Relaxed structures from a DFT study of interstitial H near the interface of HfO2/SiO2 on Si0.75Ge0.25(001) strained to Si

They can include metastable forms and reference structures, such as a clean host or a free molecule. Learned potentials proposed many of the starting structures, and made any amorphous part.

A periodic cell (Ge22H5Hf33O130Si100, charge +1), relaxed in r2SCAN:
290
Lattice="10.8885 0 0 0 10.8885 0 1.0626 -0.3853 38.1647" pbc="T T T"
O 8.296 8.153 0.132
Si 9.474 9.273 0.2
Si 4.124 3.935 0.289
Si 1.987 7.064 0.285
Si 4.059 9.4 0.269
Si 1.48 1.688 0.415
Si 7.191 6.997 0.4
Si 7.5 1.796 0.489
Si 9.118 3.587 0.494
Si 0.233 8.137 1.502
Ge 2.841 0.064 1.567
Si 8.511 0.053 1.646
Si 5.674 2.746 1.643
Ge 5.575 8.199 1.631
Ge 8.283 5.407 1.74
Si 3.064 5.545 1.669
Ge 10.901 2.783 1.826
Si 4.277 1.386 2.984
Ge 1.563 4.216 3.02
Si 9.797 6.797 2.971
Si 1.497 9.529 2.978
Ge 7.011 9.62 2.978
Si 6.902 4.109 3.15
Si 4.334 6.838 3.135
Si 9.731 1.291 3.213
Si 5.609 0.04 4.395
Ge 2.919 2.747 4.397
Si 0.19 5.518 4.445
Si 2.896 8.219 4.386
Ge 8.392 8.166 4.36
Si 0.244 -0.039 4.488
Si 8.319 2.724 4.452
Si 5.637 5.486 4.532
Si 1.571 1.37 5.828
Si 6.956 1.378 5.779
Si 4.249 4.122 5.811
Si 9.723 4.104 5.793
Si 7.032 6.84 5.84
Si 1.553 6.865 5.769
Si 9.726 9.525 5.791
Si 4.271 9.557 5.789
Ge 8.342 0.011 7.153
Si 2.954 0.05 7.187
Ge 5.596 2.728 7.169
Si 11.081 2.74 7.177
Ge 2.89 5.495 7.18
Si 8.399 5.481 7.186
Si 5.645 8.202 7.181
Ge 11.054 8.155 7.187
Si 9.722 1.378 8.544
Si 4.277 1.38 8.607
Si 1.528 4.114 8.564
Ge 6.989 4.129 8.558
Si 4.304 6.829 8.563
Si 9.71 6.806 8.617
Si 6.995 9.543 8.578
Ge 1.556 9.573 8.559
Si 5.677 0.035 9.949
Si 11.023 0.008 9.926
Si 2.932 2.802 9.918
Ge 8.345 2.707 9.967
Si 5.62 5.476 9.96
Si 11.081 5.454 9.966
Ge 2.949 8.182 9.973
Si 8.346 8.191 9.959
Si 1.538 1.403 11.148
Si 9.688 4.119 11.303
Si 1.548 6.811 11.342
Si 6.972 6.836 11.306
Si 4.36 9.568 11.305
Si 6.987 1.349 11.413
Si 4.296 4.12 11.373
Si 9.681 9.55 11.368
Ge 2.944 0.113 12.523
Ge 11.041 2.663 12.563
Si 2.962 5.538 12.719
Ge 8.319 5.48 12.711
Si 11.082 8.185 12.696
Si 8.321 -0.02 12.815
Si 5.646 2.736 12.778
Ge 5.668 8.196 12.766
Ge 1.549 4.075 13.9
Si 1.632 9.599 13.888
Si 4.273 1.333 14.092
Si 9.754 1.321 14.081
Si 9.731 6.853 14.094
Si 6.97 4.105 14.177
Si 4.222 6.913 14.2
Ge 7.02 9.527 14.368
Si 2.626 2.504 15.246
Si 0.531 0.176 15.316
Si 8.697 2.97 15.336
Si 10.906 5.215 15.25
Si 3.242 8.769 15.368
Si 5.038 10.42 15.419
Si 5.823 5.759 15.463
Si 8.239 7.835 15.643
O 1.554 1.377 15.754
O 9.804 4.103 15.811
O 7.048 6.752 15.895
H 0.79 5.825 16.352
O 3.057 3.307 16.587
O 8.16 2.191 16.669
O 11.171 10.24 16.717
H 5.276 -0.034 16.825
O 2.453 8.64 16.832
O 5.099 5.409 16.881
O 8.884 8.073 17.137
Si 1.257 9.356 17.692
Si 2.583 3.377 18.133
O 6.46 3.547 18.052
Si 7.844 2.713 18.169
O 1.056 3.967 18.237
O 10.02 5.901 18.164
Si 5.3 4.65 18.285
Si 9.772 7.489 18.374
O 11.203 8.244 18.393
O 2.677 1.896 18.746
O 9.213 3.46 18.661
O 3.814 4.218 18.805
Si 10.491 4.481 18.813
O 1.95 10.259 18.841
O 7.436 1.495 19.125
O 5.939 5.574 19.454
Si 2.057 0.751 19.685
O 8.988 7.723 19.803
O 11.444 1.274 20.049
O 6.659 10.062 20.139
Si 7.522 0.539 20.411
O 10.719 4.728 20.384
O 9.118 0.248 20.597
O 2.918 0.561 21.034
Si 6.377 5.179 20.966
Si 10.38 1.024 21.212
O 7.822 4.524 21.239
Si 9.185 7.979 21.395
Hf 5.991 8.788 21.465
O 5.276 4.143 21.594
O 6.371 6.648 21.676
O 7.067 1.203 21.804
O 3.244 5.744 21.824
O 10.354 8.945 21.75
Hf 9.706 4.453 21.988
O 10.019 2.406 22.061
O 4.143 8.218 22.059
O 7.843 8.559 22.221
O 2.84 3.129 22.325
Si 3.881 4.35 22.349
O 9.315 6.57 22.251
O 1.542 7.686 22.307
O 11.038 0.271 22.493
Si 3.003 7.169 22.531
O 5.387 10.263 22.732
Hf 3.136 1.021 22.942
O 11.281 4.802 23.306
Hf 0.685 9.222 23.281
Hf 7.568 6.619 23.494
O 2.577 9.944 23.451
Hf 6.569 0.836 23.689
O 4.892 1.943 23.74
O 1.581 1.802 23.895
O 3.833 4.582 24.009
O 6.458 4.989 23.985
Hf 10.425 1.528 24.11
O 8.849 4.848 24.114
O 8.398 1.968 24.168
O 3.332 7.187 24.208
O 5.869 7.595 24.211
Hf 1.836 3.816 24.327
Hf 4.431 9.174 24.277
O 11.451 7.815 24.816
Hf 10.419 6.019 24.887
O 8.718 7.437 24.949
O 10.626 10.592 24.892
O 6.209 10.131 25.048
Hf 5.027 5.906 25.145
O 3.706 0.325 25.219
Hf 7.495 3.591 25.172
O 10.987 3.06 25.416
O 1.367 5.465 25.626
O 6.568 1.655 25.706
Hf 4.53 2.187 25.873
O 2.704 3 26.059
O 5.578 3.996 26.102
Hf 2.143 7.304 26.161
O 3.703 8.757 26.183
O 6.689 6.255 26.489
O 3.747 6.009 26.67
O 8.595 9.753 26.68
O 9.779 5.978 26.767
Hf 6.813 -0.262 26.907
Hf 8.287 7.568 26.938
Hf 10.513 10.406 26.94
O 1.444 0.763 27.015
O 1.267 9.106 27.022
Hf 3.012 10.462 27.049
O 7.985 3.738 27.07
O 9.916 1.438 27.194
Hf 0.928 2.704 27.303
O 4.673 0.886 27.517
O 6.485 8.8 27.713
Hf 6.497 4.898 28.051
O 1.922 6.883 28.226
O 9.964 7.927 28.179
O 7.253 1.111 28.352
O 10.38 3.894 28.367
Hf 8.864 2.478 28.529
O 2.229 3.777 28.48
O 4.89 3.652 28.63
Hf 3.365 5.461 28.644
O 8.016 6.147 28.713
Hf 9.949 5.841 28.9
O 5.211 6.373 29.007
O 2.763 9.689 29.01
O 10.61 10.317 29.036
Hf 0.825 8.497 29.127
Hf 5.583 1.858 29.354
O 0.925 1.848 29.522
Hf 5.759 8.31 29.54
O 7.285 3.444 29.566
O 5.387 10.457 29.814
O 3.723 1.484 30.082
O 11.055 6.931 30.28
O 9.267 1.86 30.433
Hf 2.356 2.958 30.354
O 2.893 5.108 30.541
O 7.377 8.195 30.522
Hf 10.894 0.476 30.736
Hf 3.581 10.328 30.662
O 9.529 4.645 30.907
O 4.392 8.443 31.047
O 0.943 9.353 31.042
O 5.85 2.477 31.41
Hf 7.927 3.222 31.54
O 1.949 0.844 31.787
O 1.054 3.678 31.814
Si 10.575 4.492 32.116
Si 7.709 8.403 32.087
O 3.499 3.377 32.229
O 7.072 4.905 32.236
Hf 11.162 7.861 32.286
O 9.885 0.077 32.439
O 2.388 7.208 32.429
O 9.17 7.849 32.366
O 7.454 9.95 32.463
Hf 2.503 5.182 32.6
Si 4.826 2.6 32.667
O 7.814 1.703 32.812
O 11.23 5.804 32.783
O 6.504 7.583 32.91
O 3.247 9.836 32.87
Si 8.411 0.234 33.072
O 4.259 1.146 33.133
O 4.728 5.933 33.092
Hf 4.062 7.937 33.109
Si 2.766 0.465 33.154
O 9.767 3.574 33.229
Si 6.377 5.931 33.235
O 5.408 3.341 34.016
O 11.21 8.705 34.093
O 1.958 0.766 34.494
O 2.444 5.155 34.579
O 8.276 0.035 34.702
O 7.184 5.825 34.656
Si 9.971 3.428 34.878
O 3.426 7.579 34.977
O 11.502 2.868 35.234
O 8.8 2.484 35.436
O 9.631 4.897 35.44
O 9.267 7.454 35.405
Si 5.165 2.794 35.521
Si 10.77 8.117 35.517
Si 1.916 1.931 35.601
Si 8.484 6.052 35.613
Si 2.447 6.417 35.588
Si 7.827 1.208 35.706
O 6.212 1.555 35.656
O 3.493 2.543 35.66
O 11.831 6.953 35.892
O 5.46 3.754 36.82
O 10.824 9.195 36.772
O 1.829 1.259 37.082
O 2.862 5.837 37.066
O 7.856 5.979 37.114
O 8.114 0.746 37.22
H 3.562 2.691 37.182
H 5.76 9.597 37.225
H 10.72 3.621 37.352
O 3.992 7.928 37.973
O 3.769 2.508 38.16

A periodic cell (Ge22H5Hf33O130Si100, charge +1), relaxed in r2SCAN:
290
Lattice="10.8885 0 0 0 10.8885 0 1.0626 -0.3853 38.1647" pbc="T T T"
O 2.831 2.741 0.082
O 8.307 8.135 0.124
Si 9.456 9.286 0.212
Si 1.579 1.72 0.331
Si 4.03 3.838 0.255
Si 4.069 9.382 0.277
Si 7.207 6.974 0.401
Si 2.003 7.082 0.408
Si 7.504 1.794 0.484
Si 9.141 3.564 0.486
Ge 2.82 0.039 1.541
Si 0.203 8.138 1.522
Si 5.678 2.759 1.608
Ge 5.586 8.171 1.626
Si 8.498 0.049 1.654
Ge 8.296 5.379 1.732
Si 3.058 5.471 1.688
Ge 0.057 2.734 1.766
Si 4.283 1.365 2.938
Ge 1.527 4.182 3.025
Si 9.789 6.768 2.981
Si 1.522 9.509 2.98
Ge 7.006 9.604 2.979
Si 6.908 4.085 3.136
Si 4.336 6.81 3.122
Si 9.757 1.284 3.187
Si 5.603 0.035 4.379
Ge 2.927 2.72 4.369
Si 8.334 2.705 4.434
Si 2.905 8.189 4.385
Ge 8.39 8.153 4.358
Si 0.188 5.497 4.455
Si 5.643 5.461 4.519
Si 0.247 10.83 4.475
Si 1.579 1.353 5.811
Si 6.966 1.36 5.761
Si 4.25 4.096 5.792
Si 9.719 4.085 5.792
Si 1.558 6.843 5.768
Si 7.031 6.821 5.831
Si 4.277 9.543 5.778
Si 9.732 9.509 5.783
Ge 8.347 -0.005 7.143
Si 2.957 0.033 7.176
Si 0.199 2.721 7.164
Ge 5.603 2.71 7.152
Ge 2.898 5.471 7.17
Si 8.397 5.464 7.181
Ge 11.06 8.139 7.18
Si 5.648 8.187 7.172
Si 9.727 1.362 8.533
Ge 6.988 4.112 8.55
Si 4.284 1.363 8.594
Si 1.533 4.094 8.554
Si 4.308 6.812 8.552
Si 9.713 6.79 8.607
Si 7 9.528 8.568
Ge 1.56 9.559 8.552
Si 5.682 0.021 9.938
Si 11.027 -0.006 9.918
Si 2.939 2.785 9.908
Ge 8.349 2.692 9.956
Si 11.086 5.438 9.955
Si 5.622 5.462 9.952
Ge 2.954 8.167 9.963
Si 8.351 8.176 9.95
Si 1.544 1.388 11.139
Si 9.692 4.105 11.292
Si 1.552 6.797 11.332
Si 6.976 6.822 11.295
Si 4.364 9.554 11.294
Si 6.992 1.335 11.402
Si 4.3 4.106 11.364
Si 9.686 9.536 11.36
Ge 2.949 0.099 12.514
Ge 11.047 2.65 12.552
Si 2.967 5.525 12.709
Ge 8.325 5.467 12.701
Si 11.087 8.172 12.687
Si 8.326 -0.032 12.805
Si 5.652 2.723 12.768
Ge 5.673 8.183 12.755
Ge 1.553 4.064 13.89
Si 1.636 9.587 13.881
Si 4.278 1.322 14.083
Si 9.759 1.31 14.072
Si 9.735 6.841 14.084
Si 6.974 4.094 14.167
Si 4.226 6.903 14.191
Ge 7.024 9.516 14.357
Si 2.631 2.494 15.236
Si 10.911 5.205 15.24
Si 0.536 0.167 15.306
Si 8.703 2.961 15.327
Si 3.247 8.759 15.36
Si 5.043 10.409 15.41
Si 5.829 5.749 15.453
Si 8.243 7.825 15.632
O 1.56 1.367 15.747
O 9.809 4.094 15.805
O 7.054 6.74 15.889
H 0.794 5.815 16.343
O 3.062 3.3 16.577
O 8.166 2.185 16.662
O 11.176 10.233 16.71
H 5.283 -0.046 16.816
O 2.461 8.635 16.827
O 5.103 5.403 16.871
O 8.889 8.068 17.127
Si 1.263 9.35 17.683
O 6.469 3.547 18.048
Si 2.588 3.373 18.122
Si 7.851 2.71 18.16
O 1.062 3.964 18.231
O 10.023 5.898 18.157
Si 5.305 4.646 18.276
Si 9.777 7.487 18.364
O 11.209 8.239 18.386
O 2.68 1.891 18.738
O 9.22 3.456 18.656
O 3.82 4.212 18.797
Si 10.497 4.479 18.804
O 1.952 10.254 18.837
O 7.442 1.494 19.118
O 5.94 5.574 19.446
Si 2.057 0.749 19.675
O 8.995 7.726 19.795
O 11.445 1.273 20.04
O 6.66 10.066 20.136
Si 7.524 0.542 20.405
O 10.725 4.728 20.376
O 9.119 0.25 20.598
O 2.918 0.564 21.027
Si 6.378 5.183 20.957
Si 10.383 1.027 21.206
O 7.824 4.53 21.235
Si 9.19 7.984 21.386
Hf 5.992 8.792 21.46
O 5.278 4.148 21.588
O 6.371 6.653 21.668
O 10.356 8.951 21.748
O 7.065 1.21 21.796
O 3.246 5.751 21.82
Hf 9.71 4.459 21.978
O 10.023 2.411 22.054
O 4.143 8.226 22.055
O 9.32 6.575 22.243
O 7.846 8.561 22.211
O 2.841 3.136 22.318
Si 3.882 4.357 22.342
O 1.542 7.691 22.309
O 11.045 0.278 22.488
Si 3.005 7.176 22.528
O 5.389 10.268 22.728
Hf 3.136 1.028 22.932
O 11.284 4.81 23.299
Hf 0.687 9.231 23.278
O 2.58 9.952 23.447
Hf 7.572 6.626 23.483
Hf 6.57 0.844 23.68
O 4.891 1.948 23.733
O 1.585 1.81 23.892
O 3.835 4.588 24.003
O 6.46 4.997 23.977
Hf 10.428 1.537 24.101
O 8.852 4.857 24.108
O 8.401 1.975 24.16
O 3.335 7.195 24.206
O 5.871 7.604 24.201
Hf 1.839 3.824 24.321
Hf 4.433 9.183 24.273
O 11.454 7.827 24.818
Hf 10.424 6.029 24.878
O 8.722 7.447 24.937
O 10.631 10.602 24.889
O 6.212 10.14 25.043
Hf 5.029 5.915 25.135
O 3.707 0.333 25.219
Hf 7.499 3.599 25.163
O 10.989 3.069 25.409
O 1.37 5.475 25.621
O 6.571 1.664 25.698
Hf 4.531 2.196 25.864
O 2.707 3.011 26.056
O 5.582 4.006 26.093
Hf 2.144 7.314 26.161
O 3.705 8.766 26.183
O 6.692 6.27 26.478
O 3.75 6.017 26.665
O 8.602 9.765 26.673
O 9.783 5.993 26.76
Hf 6.82 -0.244 26.897
Hf 8.294 7.58 26.925
Hf 10.519 10.42 26.938
O 1.449 0.775 27.014
O 1.271 9.117 27.027
Hf 3.016 10.472 27.05
O 7.99 3.75 27.061
O 9.92 1.452 27.189
Hf 0.928 2.715 27.295
O 4.68 0.897 27.51
O 6.494 8.813 27.701
Hf 6.501 4.911 28.035
O 1.924 6.892 28.228
O 9.967 7.937 28.179
O 7.257 1.13 28.342
O 10.382 3.909 28.359
Hf 8.869 2.492 28.526
O 2.227 3.785 28.481
O 4.89 3.671 28.615
Hf 3.37 5.467 28.634
O 8.016 6.162 28.701
Hf 9.949 5.854 28.895
O 5.214 6.387 29
O 2.757 9.709 29.021
O 10.607 10.33 29.035
Hf 0.821 8.51 29.13
Hf 5.59 1.882 29.343
O 0.91 1.856 29.519
Hf 5.779 8.318 29.522
O 7.283 3.46 29.554
O 5.404 10.468 29.805
O 3.725 1.497 30.055
Hf 2.347 2.952 30.346
O 11.053 6.937 30.284
O 9.259 1.874 30.432
O 2.901 5.116 30.538
O 7.392 8.199 30.517
Hf 10.878 0.484 30.745
Hf 3.602 10.359 30.654
O 9.524 4.662 30.896
O 4.406 8.452 31.027
O 0.902 9.359 31.051
O 5.833 2.509 31.395
Hf 7.914 3.241 31.533
O 1.941 0.851 31.762
O 1.047 3.688 31.799
Si 10.564 4.495 32.108
Si 7.704 8.419 32.083
O 3.485 3.377 32.233
O 7.073 4.929 32.227
Hf 11.151 7.86 32.285
O 2.396 7.208 32.41
O 9.164 7.873 32.392
O 7.435 9.965 32.448
O 9.86 0.098 32.458
Hf 2.497 5.18 32.569
Si 4.819 2.602 32.67
O 7.782 1.721 32.79
O 11.229 5.803 32.781
O 3.23 9.833 32.835
O 6.492 7.597 32.898
Hf 4.083 7.952 33.045
Si 8.375 0.257 33.074
Si 2.748 0.464 33.139
O 4.254 1.125 33.071
O 4.729 5.942 33.107
O 9.752 3.573 33.211
Si 6.381 5.943 33.237
O 5.411 3.328 34.015
O 11.265 8.642 34.122
O 1.919 0.736 34.465
O 2.439 5.218 34.574
O 7.202 5.852 34.649
O 8.177 0.073 34.698
Si 9.966 3.414 34.865
O 3.448 7.654 34.963
O 11.487 2.852 35.207
O 8.768 2.503 35.419
O 9.651 4.896 35.419
O 9.309 7.437 35.427
O 3.435 2.552 35.483
Si 5.056 2.824 35.535
Si 2.448 6.516 35.499
Si 1.922 1.918 35.579
Si 8.504 6.043 35.614
Si 10.79 8.126 35.56
Si 7.773 1.249 35.724
O 6.168 1.645 35.76
O 1.01 7.006 36.03
O 5.262 3.893 36.787
O 10.81 9.224 36.785
H 3.7 5.172 36.899
O 1.842 1.234 37.045
O 2.966 5.817 37.014
O 7.872 5.962 37.109
O 8.121 0.748 37.211
H 5.758 9.548 37.212
H 10.709 3.614 37.334
O 4.01 7.876 37.977

A periodic cell (Ge22H5Hf33O130Si100, charge +1), relaxed in r2SCAN:
290
Lattice="10.8885 0 0 0 10.8885 0 1.0626 -0.3853 38.1647" pbc="T T T"
O 2.893 2.766 0.086
O 8.351 8.114 0.144
Si 4.088 3.879 0.203
Si 9.505 9.261 0.176
Si 4.129 9.36 0.246
Si 1.701 1.693 0.299
Si 8.915 3.66 0.335
Si 2.021 7.065 0.264
Si 7.246 6.958 0.402
Si 7.458 1.76 0.461
H 10.402 3.269 0.607
Ge 2.908 0.019 1.534
Si 0.28 8.151 1.481
Si 8.529 0.046 1.601
Si 5.689 2.792 1.611
Si 3.12 5.534 1.611
Ge 5.63 8.168 1.618
Ge 8.326 5.399 1.804
Ge 0.337 2.615 1.966
Si 4.323 1.382 2.939
Ge 1.651 4.293 3.048
Si 9.861 6.815 2.968
Si 1.54 9.536 2.959
Ge 7.039 9.62 2.962
Si 4.356 6.829 3.11
Si 9.707 1.298 3.181
Si 6.911 4.098 3.159
Ge 8.426 8.171 4.345
Si 5.637 0.048 4.375
Ge 2.975 2.733 4.385
Si 2.927 8.22 4.37
Si 0.273 -0.023 4.454
Si 8.341 2.744 4.456
Si 0.224 5.535 4.462
Si 5.655 5.493 4.526
Si 1.595 1.38 5.809
Si 6.988 1.371 5.77
Si 4.282 4.125 5.81
Si 9.755 4.111 5.793
Si 7.059 6.846 5.826
Si 1.594 6.879 5.773
Si 9.758 9.537 5.772
Si 4.302 9.562 5.771
Ge 8.374 0.012 7.147
Si 2.979 0.053 7.168
Si 0.224 2.745 7.17
Ge 5.631 2.729 7.161
Ge 2.92 5.496 7.179
Si 8.424 5.49 7.177
Ge 0.199 8.171 7.177
Si 5.673 8.208 7.169
Si 9.751 1.382 8.536
Si 4.302 1.383 8.593
Si 1.555 4.118 8.56
Ge 7.018 4.135 8.552
Si 4.335 6.834 8.556
Si 9.737 6.817 8.604
Si 7.022 9.546 8.569
Ge 1.586 9.583 8.554
Si 5.701 0.039 9.938
Si 11.05 0.015 9.922
Si 2.959 2.805 9.91
Ge 8.372 2.711 9.96
Si 5.647 5.481 9.955
Si 11.104 5.461 9.956
Ge 2.976 8.186 9.965
Si 8.372 8.195 9.952
Si 1.565 1.409 11.144
Si 9.713 4.126 11.296
Si 1.572 6.816 11.333
Si 6.998 6.84 11.3
Si 4.386 9.573 11.297
Si 7.01 1.353 11.403
Si 4.321 4.124 11.366
Si 9.706 9.554 11.361
Ge 2.969 0.116 12.517
Ge 11.065 2.669 12.556
Si 2.985 5.542 12.71
Ge 8.343 5.482 12.707
Si 11.105 8.187 12.689
Si 8.343 -0.017 12.806
Si 5.67 2.739 12.771
Ge 5.692 8.2 12.758
Ge 1.571 4.081 13.894
Si 1.655 9.602 13.879
Si 4.296 1.338 14.088
Si 9.774 1.325 14.072
Si 9.753 6.856 14.089
Si 6.991 4.108 14.172
Si 4.243 6.919 14.192
Ge 7.041 9.531 14.361
Si 2.645 2.508 15.241
Si 10.927 5.218 15.247
Si 0.549 0.177 15.305
Si 8.716 2.971 15.333
Si 3.261 8.774 15.363
Si 5.059 10.423 15.414
Si 5.84 5.762 15.458
Si 8.258 7.838 15.637
O 1.573 1.377 15.74
O 9.825 4.104 15.801
O 7.067 6.755 15.883
H 0.811 5.827 16.349
O 3.066 3.311 16.583
O 8.178 2.19 16.662
O 11.187 10.24 16.703
H 5.302 -0.031 16.819
O 2.469 8.644 16.823
O 5.11 5.416 16.871
O 8.901 8.078 17.128
Si 1.272 9.359 17.685
O 6.47 3.551 18.028
Si 2.591 3.381 18.13
Si 7.853 2.715 18.163
O 1.064 3.972 18.232
O 10.031 5.905 18.153
Si 5.312 4.652 18.276
Si 9.785 7.492 18.37
O 11.217 8.245 18.382
O 2.683 1.9 18.742
O 9.221 3.466 18.65
O 3.825 4.222 18.795
Si 10.499 4.486 18.811
O 1.962 10.265 18.831
O 7.437 1.501 19.119
O 5.952 5.573 19.444
Si 2.062 0.755 19.683
O 8.998 7.728 19.793
O 0.559 1.273 20.04
O 6.658 10.067 20.132
Si 7.523 0.542 20.406
O 10.722 4.734 20.38
O 9.12 0.254 20.585
O 2.923 0.563 21.03
Si 6.38 5.183 20.961
Si 10.382 1.027 21.206
O 7.824 4.524 21.232
Si 9.187 7.985 21.388
Hf 5.99 8.796 21.464
O 5.275 4.149 21.584
O 6.374 6.654 21.665
O 10.357 8.95 21.74
O 7.068 1.206 21.799
O 3.242 5.748 21.815
Hf 9.707 4.456 21.986
O 4.141 8.221 22.041
O 10.02 2.41 22.051
O 9.314 6.574 22.24
O 7.846 8.566 22.211
O 2.842 3.131 22.316
Si 3.88 4.355 22.342
O 1.54 7.689 22.301
O 11.037 0.274 22.486
Si 3.003 7.175 22.522
O 5.383 10.269 22.728
Hf 3.138 1.025 22.941
O 11.282 4.806 23.299
Hf 0.685 9.226 23.276
O 2.576 9.947 23.443
Hf 7.569 6.627 23.488
Hf 6.568 0.841 23.686
O 4.892 1.948 23.737
O 1.58 1.806 23.887
O 3.83 4.588 24.001
O 6.459 4.996 23.974
Hf 10.424 1.531 24.105
O 8.849 4.853 24.103
O 8.397 1.973 24.159
O 3.333 7.195 24.199
O 5.868 7.603 24.198
Hf 1.836 3.819 24.323
Hf 4.428 9.181 24.276
O 11.45 7.818 24.811
Hf 10.418 6.023 24.883
O 8.717 7.441 24.942
O 10.624 10.594 24.884
O 6.209 10.136 25.042
Hf 5.026 5.912 25.136
O 3.704 0.328 25.213
Hf 7.493 3.595 25.165
O 10.986 3.063 25.408
O 1.366 5.469 25.62
O 6.569 1.659 25.7
Hf 4.53 2.189 25.872
O 2.704 3.001 26.051
O 5.576 4.001 26.088
Hf 2.143 7.307 26.157
O 3.702 8.761 26.18
O 6.686 6.259 26.479
O 3.746 6.012 26.66
O 8.592 9.754 26.674
O 9.775 5.979 26.759
Hf 6.81 -0.259 26.904
Hf 8.283 7.572 26.934
Hf 10.51 10.409 26.935
O 1.442 0.764 27.004
O 1.266 9.108 27.019
O 7.981 3.741 27.062
Hf 3.008 10.463 27.052
O 9.911 1.44 27.185
Hf 0.923 2.704 27.299
O 4.674 0.882 27.51
O 6.481 8.804 27.71
Hf 6.492 4.9 28.041
O 1.924 6.887 28.221
O 9.959 7.927 28.173
O 7.25 1.114 28.346
O 10.375 3.895 28.356
Hf 8.86 2.479 28.525
O 2.222 3.778 28.47
O 4.885 3.651 28.612
Hf 3.361 5.46 28.637
O 8.009 6.15 28.701
Hf 9.941 5.839 28.892
O 5.205 6.375 28.999
O 2.757 9.7 29.016
O 10.606 10.318 29.025
Hf 0.82 8.497 29.122
Hf 5.578 1.859 29.349
O 0.913 1.848 29.509
Hf 5.746 8.314 29.535
O 7.278 3.449 29.558
O 5.385 10.462 29.815
O 3.713 1.484 30.062
Hf 2.348 2.954 30.342
O 11.049 6.923 30.269
O 9.258 1.86 30.427
O 2.892 5.104 30.532
O 7.362 8.179 30.516
Hf 10.883 0.474 30.732
Hf 3.58 10.34 30.671
O 9.515 4.643 30.889
O 4.383 8.45 31.047
O 0.915 9.344 31.036
O 5.836 2.483 31.394
Hf 7.91 3.22 31.537
O 1.928 0.837 31.776
O 1.047 3.674 31.794
Si 10.563 4.478 32.095
Si 7.69 8.386 32.082
O 3.487 3.366 32.221
O 7.073 4.903 32.255
Hf 11.143 7.844 32.271
O 9.864 0.069 32.428
O 2.37 7.195 32.414
O 9.151 7.83 32.362
O 7.437 9.935 32.452
Hf 2.494 5.168 32.594
Si 4.814 2.586 32.661
O 7.788 1.69 32.793
O 11.21 5.788 32.772
O 6.482 7.572 32.907
O 3.204 9.824 32.871
Si 8.388 0.224 33.057
O 4.243 1.114 33.072
O 4.705 5.924 33.093
Hf 4.035 7.934 33.1
Si 2.735 0.46 33.156
O 9.763 3.527 33.19
Si 6.353 5.923 33.244
O 5.42 3.316 33.996
O 11.19 8.69 34.078
O 1.923 0.765 34.492
O 2.411 5.159 34.57
O 8.242 0.035 34.688
O 7.143 5.841 34.68
Si 9.959 3.403 34.842
O 3.393 7.582 34.971
O 11.479 2.863 35.25
O 9.616 4.898 35.342
O 8.771 2.484 35.422
O 9.24 7.456 35.411
O 3.473 2.542 35.514
Si 5.101 2.793 35.514
Si 10.749 8.11 35.501
Si 1.943 1.958 35.594
Si 8.475 6.04 35.592
Si 2.419 6.417 35.577
Si 7.777 1.214 35.679
O 6.168 1.552 35.658
O 11.801 6.945 35.895
O 5.462 3.79 36.767
O 10.814 9.197 36.752
O 1.85 1.295 37.09
O 2.84 5.846 37.057
O 7.927 5.913 37.128
O 8.078 0.729 37.194
H 10.36 3.854 37.206
H 5.836 9.566 37.212
O 4.053 7.904 37.944
